Tetragonal Ag4ZrTe4 from first principles

This crystal was derived from Ag4TiTe4 (I-42m; itself a constructed crystal) by replacing Ti by Zr.

The geometry is from r2SCAN (VASP, 450 eV cutoff) under symmetry constraints. Single-point runs followed with the hybrid HSE06 (VASP). Values from PBEsol (VASP) and the machine-learned potential PET-OMat-S follow a separate relaxation.

Computing times, on virtual CPUs of a shared Intel Xeon server
Method | k-points | One run
r2SCAN (VASP) | 7×7×7 | not given
PBEsol (VASP) | 7×7×7 | not given
TASK (GPAW) | 7×7×7 | 4.5 min on 8 CPUs
HSE06 (VASP) | 6×6×6 | not given
PET-OMat-S | n/a | under 1 s on 1 CPU
One run is the wall time to compute the 9-atom cell from scratch, at fixed geometry with those k-points, plus any analysis of its bands, orbitals and charges, which differs between methods. HSE06 (VASP) takes its exact exchange from every second k-point along each axis.

Spin-orbit coupling is left out of the properties listed below, though the crystal holds Te.

data_Ag4ZrTe4
_symmetry_space_group_name_H-M 'I-42m'
_symmetry_Int_Tables_number 121
_cell_length_a 6.489
_cell_length_b 6.489
_cell_length_c 12.999
_cell_angle_alpha 90
_cell_angle_beta 90
_cell_angle_gamma 90
loop_
_atom_site_label
_atom_site_fract_x
_atom_site_fract_y
_atom_site_fract_z
Zr1 0 0 0
Ag1 0 0.5 0
Ag2 0 0 0.2437
Te1 0.2507 0.2507 0.3765

Property | Method and value
Band gap (eV) | r2SCAN gives 1.75, HSE06 gives 2.20, PBEsol gives 1.47
Formation energy (eV/atom) | r2SCAN gives −0.416, PBEsol gives −0.303, PET-OMat-S gives −0.367
Volume per atom (Å³) | r2SCAN gives 30.41, PBEsol gives 28.92, PET-OMat-S gives 31.00
Bulk modulus (GPa) | PET-OMat-S gives 34
Harmonic-mean hole mass (m_e) | r2SCAN gives 0.81, PBEsol gives 0.75

In r2SCAN the gap is indirect; the valence edge is mainly Te p and Ag d; the conduction edge is mainly Zr d.

At 0 K, PET-OMat-S finds no imaginary vibration in a supercell of 72 atoms.